Relaxed structures: P6422 TaSi2(10-10) on P63/mmc Ru(10-11)

2 cells of TaSi2(10-10) on 5 of Ru(10-11), with [1-213] along [4-51-3]; the film is strained by +3.0% and +2.1% in the plane and −0.8% along its normal. The learned potential PET-MAD placed the film on the substrate, for up to three pairs of terminations. DFT then relaxed up to 6 Å on each side of the interface, with the rest of the substrate held and the rest of the film rigid, and the same atoms of each slab alone.

The interface (60 Ru, 36 Si and 18 Ta atoms), relaxed in r2SCAN+rVV10:
114
Lattice="-6.7479 -4.8653 0 6.7479 -4.8653 0 0 0 35.84" pbc="T T F"
Ru -5.4 -5.038 6.527
Ru -2.7 -5.038 6.527
Ru -0.001 -5.038 6.527
Ru 2.698 -5.038 6.527
Ru 5.397 -5.038 6.527
Ru -1.35 -7.259 6.812
Ru 1.349 -7.259 6.812
Ru -2.699 -2.393 6.812
Ru 0 -2.393 6.812
Ru 2.699 -2.393 6.812
Ru -0.002 -8.813 8.483
Ru -4.051 -3.947 8.483
Ru -1.352 -3.947 8.483
Ru 1.348 -3.947 8.483
Ru 4.047 -3.947 8.483
Ru -2.7 -6.187 8.788
Ru 0 -6.187 8.788
Ru 2.699 -6.187 8.788
Ru -1.35 -1.321 8.788
Ru 1.349 -1.321 8.788
Ru -1.35 -7.674 10.537
Ru 1.349 -7.674 10.537
Ru -2.7 -2.808 10.537
Ru -0.001 -2.808 10.537
Ru 2.698 -2.808 10.537
Ru -4.049 -5.054 10.874
Ru -1.35 -5.054 10.874
Ru 1.349 -5.054 10.874
Ru 4.048 -5.054 10.874
Ru -0.001 -0.188 10.874
Ru -2.697 -6.555 12.563
Ru -0.001 -6.56 12.557
Ru 2.704 -6.555 12.57
Ru -1.351 -1.695 12.552
Ru 1.347 -1.681 12.562
Ru -5.405 -3.936 12.906
Ru -2.696 -3.919 12.915
Ru -0.01 -3.936 12.917
Ru 2.69 -3.92 12.918
Ru 5.398 -3.944 12.902
Ru -4.042 -5.42 14.589
Ru -1.356 -5.387 14.615
Ru 1.33 -5.393 14.585
Ru 4.053 -5.409 14.617
Ru -0.002 -0.557 14.639
Ru -0.014 -7.686 14.953
Ru -2.649 -7.629 14.955
Ru 2.69 -7.647 14.962
Ru -1.37 -2.763 14.98
Ru 1.354 -2.763 14.952
Ru -5.393 -4.352 16.62
Ru 0.007 -4.286 16.579
Ru 2.677 -4.284 16.554
Ru 5.448 -4.455 16.739
Ru -2.719 -4.362 16.689
Ru 1.322 -6.614 16.915
Ru -4.012 -6.596 16.962
Ru 3.979 -6.565 16.993
Ru -1.28 -6.538 16.966
Ru 0.038 -1.805 17.663
Si 4.226 -3.151 18.208
Si 0.026 -8.204 18.375
Si 2.415 -5.437 18.549
Si -1.749 -3.147 18.455
Si -4.951 -5.405 18.705
Si 0.179 -4.541 18.865
Ta 2.41 -7.874 19.477
Ta -2.225 -5.502 19.473
Ta 4.717 -5.458 19.548
Ta 2.225 -3.087 19.626
Si 0.072 -1.8 20.291
Si 0.074 -6.702 20.409
Si -2.144 -7.886 20.885
Si -4.383 -5.552 21.027
Si 2.393 -5.544 20.999
Si -2.136 -2.97 20.957
Ta 0.097 -9.121 21.596
Ta 0.109 -4.248 21.614
Si 2.348 -7.869 22.238
Si -2.113 -5.535 22.243
Si 4.627 -5.526 22.268
Si 2.353 -2.998 22.283
Si 0.111 -6.702 22.923
Si 0.116 -1.826 22.926
Ta -2.122 -7.913 23.645
Ta -4.396 -5.481 23.649
Ta 2.352 -5.481 23.649
Ta -2.122 -3.048 23.645
Si 0.115 -9.126 24.396
Si 0.115 -4.261 24.396
Si 2.366 -7.98 25.03
Si -2.135 -5.412 25.029
Si 4.613 -5.412 25.029
Si 2.366 -3.115 25.03
Ta 0.117 -6.695 25.664
Ta 0.117 -1.83 25.664
Si -2.143 -7.954 26.343
Si -4.377 -5.435 26.347
Si 2.371 -5.435 26.347
Si -2.143 -3.088 26.343
Si 0.113 -9.127 26.884
Si 0.113 -4.262 26.884
Ta 2.341 -7.925 27.724
Ta -2.113 -5.474 27.722
Ta 4.635 -5.474 27.722
Ta 2.341 -3.06 27.724
Si 0.113 -6.697 28.502
Si 0.113 -1.832 28.502
Si -2.137 -8.023 29.074
Si -4.36 -5.375 29.086
Si 2.388 -5.375 29.086
Si -2.137 -3.157 29.074
Ta 0.123 -9.13 29.437
Ta 0.123 -4.264 29.437

The strained slab of P6422 TaSi2(10-10) alone (36 Si and 18 Ta atoms), relaxed in r2SCAN+rVV10:
54
Lattice="-6.7479 -4.8653 0 6.7479 -4.8653 0 0 0 24" pbc="T T F"
Si -1.925 -7.83 6.482
Si -4.578 -5.68 6.484
Si 2.17 -5.68 6.484
Si -1.925 -2.964 6.482
Si 0.123 -9.188 6.93
Si 0.123 -4.322 6.93
Ta -2.125 -5.486 7.573
Ta 4.623 -5.486 7.573
Ta -4.378 -3.159 7.573
Ta 2.37 -3.159 7.573
Si 0.123 -6.755 8.268
Si 0.123 -1.89 8.268
Si -2.124 -7.913 8.983
Si -4.379 -5.597 8.984
Si 2.369 -5.597 8.984
Si -2.124 -3.048 8.983
Ta 0.122 -9.188 9.648
Ta 0.123 -4.322 9.649
Si 2.363 -7.913 10.26
Si -2.118 -5.597 10.26
Si 4.63 -5.597 10.26
Si 2.363 -3.048 10.26
Si 0.123 -6.754 10.918
Si 0.123 -1.889 10.918
Ta -2.115 -7.971 11.66
Ta -4.388 -5.54 11.664
Ta 2.36 -5.54 11.664
Ta -2.114 -3.106 11.66
Si 0.123 -9.184 12.411
Si 0.123 -4.319 12.411
Si -2.127 -5.471 13.044
Si 4.62 -5.471 13.044
Si -4.374 -3.173 13.045
Si 2.374 -3.173 13.045
Ta 0.125 -6.753 13.679
Ta 0.124 -1.888 13.679
Si -2.135 -8.012 14.358
Si -4.369 -5.494 14.361
Si 2.379 -5.494 14.361
Si -2.135 -3.147 14.358
Si 0.121 -9.185 14.898
Si 0.121 -4.32 14.898
Ta 2.349 -7.984 15.739
Ta -2.105 -5.533 15.737
Ta 4.643 -5.533 15.737
Ta 2.349 -3.119 15.739
Si 0.121 -6.756 16.517
Si 0.121 -1.891 16.517
Si -2.129 -8.081 17.088
Si -4.353 -5.434 17.101
Si 2.395 -5.434 17.101
Si -2.129 -3.216 17.088
Ta 0.131 -9.188 17.451
Ta 0.131 -4.323 17.451

The interface (60 Ru, 36 Si and 18 Ta atoms), relaxed in r2SCAN+rVV10:
114
Lattice="-6.7479 -4.8653 0 6.7479 -4.8653 0 0 0 36" pbc="T T F"
Ru -5.4 -5.038 6.567
Ru -2.7 -5.038 6.567
Ru -0.001 -5.038 6.567
Ru 2.698 -5.038 6.567
Ru 5.397 -5.038 6.567
Ru -1.35 -7.259 6.851
Ru 1.349 -7.259 6.851
Ru -2.699 -2.393 6.851
Ru 0 -2.393 6.851
Ru 2.699 -2.393 6.851
Ru -0.002 -8.813 8.523
Ru -4.051 -3.947 8.523
Ru -1.352 -3.947 8.523
Ru 1.348 -3.947 8.523
Ru 4.047 -3.947 8.523
Ru -2.7 -6.187 8.827
Ru 0 -6.187 8.827
Ru 2.699 -6.187 8.827
Ru -1.35 -1.321 8.827
Ru 1.349 -1.321 8.827
Ru -1.35 -7.674 10.577
Ru 1.349 -7.674 10.577
Ru -2.7 -2.808 10.577
Ru -0.001 -2.808 10.577
Ru 2.698 -2.808 10.577
Ru -4.049 -5.054 10.913
Ru -1.35 -5.054 10.913
Ru 1.349 -5.054 10.913
Ru 4.048 -5.054 10.913
Ru -0.001 -0.188 10.913
Ru -2.707 -6.557 12.608
Ru 0 -6.558 12.612
Ru 2.695 -6.556 12.607
Ru -1.346 -1.684 12.591
Ru 1.341 -1.696 12.61
Ru 0 -3.926 12.943
Ru 2.69 -3.928 12.94
Ru -5.393 -3.936 12.957
Ru -2.704 -3.93 12.95
Ru 5.388 -3.932 12.958
Ru -1.33 -5.398 14.592
Ru 1.333 -5.436 14.616
Ru 4.039 -5.41 14.646
Ru -0.006 -0.537 14.621
Ru -4.053 -5.412 14.654
Ru -2.703 -7.631 15.036
Ru -0.018 -7.628 15.03
Ru 2.695 -7.609 15.024
Ru -1.34 -2.76 14.98
Ru 1.327 -2.774 15.029
Ru 2.633 -4.352 16.614
Ru -2.631 -4.33 16.561
Ru 5.401 -4.337 16.65
Ru -0.003 -4.385 16.697
Ru -5.429 -4.315 16.657
Ru -1.416 -6.564 17.06
Ru -4.066 -6.535 17.126
Ru 0.031 -1.699 17.056
Ru 1.331 -6.624 17.152
Ru 4.081 -6.528 17.19
Si -0.205 -8.048 18.457
Si -1.122 -3.172 18.459
Ta -3.769 -3.588 18.568
Ta 3.827 -3.564 18.594
Si -5.715 -5.296 18.849
Si 1.299 -4.775 18.802
Si -3.394 -6.033 19.592
Si 3.356 -6.015 19.578
Ta -1.126 -4.916 20.322
Ta 1.16 -2.542 20.295
Ta 1.228 -7.233 20.423
Ta 5.666 -4.894 20.387
Si -3.334 -3.698 21.197
Si 3.409 -3.665 21.198
Si -1.117 -2.525 21.628
Si -1.121 -7.376 21.659
Si -5.587 -4.809 21.733
Si 1.148 -4.827 21.72
Ta -3.367 -6.111 22.427
Ta 3.406 -6.112 22.412
Si -1.094 -4.838 23.012
Si 5.657 -4.827 23.038
Si 1.115 -2.514 22.999
Si 1.142 -7.378 23.064
Si -3.346 -3.675 23.725
Si 3.397 -3.676 23.725
Ta -1.114 -7.324 24.449
Ta -5.589 -4.891 24.446
Ta 1.159 -4.891 24.446
Ta -1.114 -2.459 24.449
Si -3.352 -6.104 25.205
Si 3.396 -6.104 25.205
Si 1.172 -7.264 25.804
Si -1.125 -4.949 25.806
Si 5.623 -4.949 25.806
Si 1.172 -2.399 25.804
Ta -3.35 -3.674 26.456
Ta 3.398 -3.674 26.456
Si -1.057 -7.254 27.053
Si -5.644 -4.951 27.051
Si 1.104 -4.951 27.051
Si -1.057 -2.389 27.053
Si -3.353 -6.105 27.858
Si 3.395 -6.105 27.858
Ta 1.172 -7.385 28.493
Ta -1.124 -4.846 28.495
Ta 5.624 -4.846 28.495
Ta 1.172 -2.52 28.493
Si -3.348 -3.68 29.195
Si 3.4 -3.68 29.195
Si -5.396 -5.06 29.549
Si 1.352 -5.06 29.549
Si -1.29 -7.176 29.551
Si -1.29 -2.311 29.551

The strained slab of P6422 TaSi2(10-10) alone (36 Si and 18 Ta atoms), relaxed in r2SCAN+rVV10:
54
Lattice="-6.7479 -4.8653 0 6.7479 -4.8653 0 0 0 24" pbc="T T F"
Ta -3.362 -3.703 6.507
Ta 3.384 -3.703 6.507
Si -1.121 -7.497 6.841
Si -5.601 -4.785 6.849
Si 1.144 -4.783 6.847
Si -1.118 -2.634 6.84
Si -3.367 -6.136 7.477
Si 3.379 -6.136 7.475
Ta 1.154 -7.342 8.226
Ta -1.139 -4.933 8.227
Ta 5.608 -4.932 8.227
Ta 1.154 -2.476 8.226
Si -3.366 -3.704 9.082
Si 3.382 -3.704 9.082
Si -1.128 -7.42 9.603
Si -5.605 -4.853 9.604
Si 1.143 -4.854 9.604
Si -1.128 -2.554 9.603
Ta -3.366 -6.137 10.31
Ta 3.382 -6.137 10.31
Si 1.122 -7.416 10.916
Si -1.107 -4.858 10.917
Si 5.641 -4.858 10.917
Si 1.122 -2.551 10.916
Si -3.366 -3.704 11.626
Si 3.382 -3.704 11.626
Ta -1.129 -7.354 12.342
Ta -5.603 -4.92 12.338
Ta 1.145 -4.92 12.338
Ta -1.129 -2.489 12.342
Si -3.366 -6.134 13.098
Si 3.382 -6.134 13.098
Si 1.158 -7.294 13.697
Si -1.139 -4.978 13.699
Si 5.609 -4.978 13.699
Si 1.158 -2.428 13.697
Ta -3.364 -3.703 14.349
Ta 3.384 -3.703 14.349
Si -1.072 -7.284 14.946
Si -5.658 -4.981 14.943
Si 1.09 -4.981 14.943
Si -1.072 -2.419 14.946
Si -3.367 -6.134 15.751
Si 3.381 -6.134 15.751
Ta 1.157 -7.415 16.386
Ta -1.138 -4.875 16.388
Ta 5.61 -4.875 16.388
Ta 1.157 -2.55 16.386
Si -3.362 -3.709 17.088
Si 3.386 -3.709 17.088
Si -1.304 -7.206 17.444
Si -5.411 -5.09 17.442
Si 1.337 -5.09 17.442
Si -1.304 -2.34 17.444
